Relaxed structures from a DFT study of N in place of O at the 180° domain wall on (100) in tetragonal BaTiO3

They can include metastable forms and reference structures, such as a clean host or a free molecule. Learned potentials proposed many of the starting structures, and made any amorphous part.

The defect with the wall at one place (Ba36NO107Ti36, charge -1), relaxed in r2SCAN+rVV10:
180
Lattice="8.3186 0 0 0 7.8106 0 -0.0004 0 35.1627" pbc="T T T"
Ba 4.146 0.02 0.002
Ba 8.306 0.02 0.002
O 2.067 1.972 0.003
O 6.227 1.972 0.003
Ba 4.146 3.926 0.002
Ba 8.306 3.926 0.002
O 2.067 5.877 0.003
O 6.227 5.877 0.003
O 2.117 0.019 1.95
O 6.276 0.019 1.951
O 0.103 1.972 1.958
Ti 1.936 1.973 1.959
O 4.263 1.972 1.958
Ti 6.096 1.973 1.959
O 2.117 3.924 1.95
O 6.276 3.924 1.951
O 0.103 5.877 1.958
Ti 1.937 5.878 1.96
O 4.263 5.877 1.958
Ti 6.096 5.878 1.959
Ba 4.09 0.019 3.909
Ba 8.25 0.019 3.909
O 2.116 1.972 3.902
O 6.276 1.972 3.903
Ba 4.09 3.925 3.909
Ba 8.25 3.925 3.909
O 2.116 5.877 3.901
O 6.276 5.877 3.903
O 2.111 0.02 5.85
O 6.27 0.02 5.852
O 0.104 1.972 5.857
Ti 1.931 1.972 5.868
O 4.264 1.972 5.857
Ti 6.091 1.972 5.867
O 2.111 3.925 5.85
O 6.27 3.924 5.852
O 0.104 5.878 5.856
Ti 1.931 5.877 5.87
O 4.264 5.878 5.856
Ti 6.092 5.877 5.868
Ba 4.088 0.019 7.815
Ba 8.249 0.019 7.816
O 2.116 1.973 7.799
O 6.276 1.972 7.801
Ba 4.088 3.926 7.815
Ba 8.249 3.925 7.816
O 2.117 5.878 7.796
O 6.276 5.877 7.799
O 2.108 0.021 9.747
O 2.108 3.924 9.747
O 6.268 0.02 9.75
O 0.102 1.972 9.76
Ti 1.93 1.972 9.776
O 4.262 1.972 9.756
Ti 6.088 1.973 9.775
O 6.268 3.923 9.75
O 0.1 5.877 9.756
Ti 1.929 5.877 9.781
O 4.263 5.878 9.756
Ti 6.09 5.878 9.777
Ba 4.085 0.018 11.722
Ba 8.246 0.02 11.724
O 2.119 1.973 11.698
O 6.264 1.971 11.704
Ba 4.085 3.928 11.722
Ba 8.245 3.925 11.724
O 2.113 5.878 11.69
O 6.272 5.876 11.695
O 2.11 0.021 13.648
O 0.109 1.972 13.65
O 2.11 3.924 13.648
O 6.26 0.021 13.65
Ti 1.934 1.972 13.682
O 4.252 1.972 13.669
Ti 6.071 1.974 13.683
O 6.26 3.92 13.651
O 0.097 5.878 13.65
Ti 1.926 5.878 13.694
O 4.256 5.877 13.654
Ti 6.084 5.88 13.685
Ba 8.245 0.027 15.622
O 2.106 1.973 15.609
O 6.261 1.971 15.612
Ba 8.245 3.918 15.623
O 2.103 5.878 15.585
O 6.262 5.877 15.587
Ba 4.08 3.951 15.658
Ba 4.081 7.806 15.658
O 2.109 0.044 17.58
O 6.262 0.043 17.581
O 0.093 1.972 17.58
Ti 1.923 1.973 17.578
O 4.256 1.972 17.579
Ti 6.085 1.973 17.577
O 2.109 3.9 17.581
O 6.262 3.901 17.581
N 0.036 5.877 17.58
Ti 1.824 5.878 17.579
O 4.332 5.877 17.58
Ti 6.197 5.879 17.578
Ba 8.248 0.027 19.537
O 6.262 1.972 19.549
Ba 8.248 3.918 19.537
Ba 4.085 3.95 19.501
Ba 4.085 7.806 19.501
O 2.108 1.972 19.551
O 2.105 5.878 19.575
O 6.263 5.877 19.573
O 2.123 0.02 21.516
O 6.274 0.022 21.515
O 0.114 1.972 21.507
Ti 1.945 1.973 21.474
O 4.257 1.972 21.489
Ti 6.082 1.973 21.473
O 2.123 3.924 21.516
O 6.274 3.921 21.515
O 0.101 5.878 21.507
Ti 1.937 5.878 21.464
O 4.261 5.878 21.504
Ti 6.096 5.879 21.473
Ba 4.151 0.018 23.44
Ba 8.314 0.02 23.439
Ba 4.151 3.928 23.44
Ba 8.313 3.925 23.439
O 2.075 1.972 23.466
O 6.221 1.971 23.462
O 2.068 5.877 23.474
O 6.228 5.877 23.47
O 2.022 0.02 25.417
O 6.181 0.019 25.414
Ti 2.203 1.974 25.389
O 4.036 1.972 25.413
Ti 6.359 1.974 25.388
O 8.192 1.972 25.408
O 2.022 3.923 25.417
O 6.181 3.924 25.414
Ti 2.201 5.879 25.384
O 4.035 5.878 25.413
Ti 6.36 5.879 25.387
O 8.193 5.878 25.413
Ba 0.046 0.021 27.35
Ba 4.205 0.02 27.351
O 2.02 1.971 27.369
O 6.18 1.971 27.367
Ba 0.046 3.926 27.35
Ba 4.205 3.927 27.351
O 2.019 5.877 27.372
O 6.179 5.877 27.37
O 2.024 0.019 29.318
O 6.183 0.019 29.317
Ti 2.203 1.974 29.298
O 4.031 1.972 29.311
Ti 6.362 1.974 29.298
O 8.19 1.972 29.311
O 2.024 3.924 29.318
O 6.183 3.924 29.317
Ti 2.203 5.88 29.296
O 4.031 5.878 29.311
Ti 6.362 5.88 29.297
O 8.19 5.877 29.311
Ba 0.044 0.02 31.257
Ba 4.203 0.02 31.257
O 2.018 1.971 31.266
O 6.177 1.971 31.266
Ba 0.044 3.926 31.257
Ba 4.203 3.926 31.257
O 2.018 5.877 31.267
O 6.177 5.877 31.267
O 2.017 0.019 33.218
O 6.176 0.019 33.218
Ti 2.198 1.974 33.207
O 4.031 1.972 33.209
Ti 6.357 1.974 33.206
O 8.19 1.972 33.209
O 2.017 3.924 33.218
O 6.176 3.924 33.218
Ti 2.198 5.879 33.206
O 4.031 5.877 33.21
Ti 6.357 5.879 33.206
O 8.19 5.878 33.21
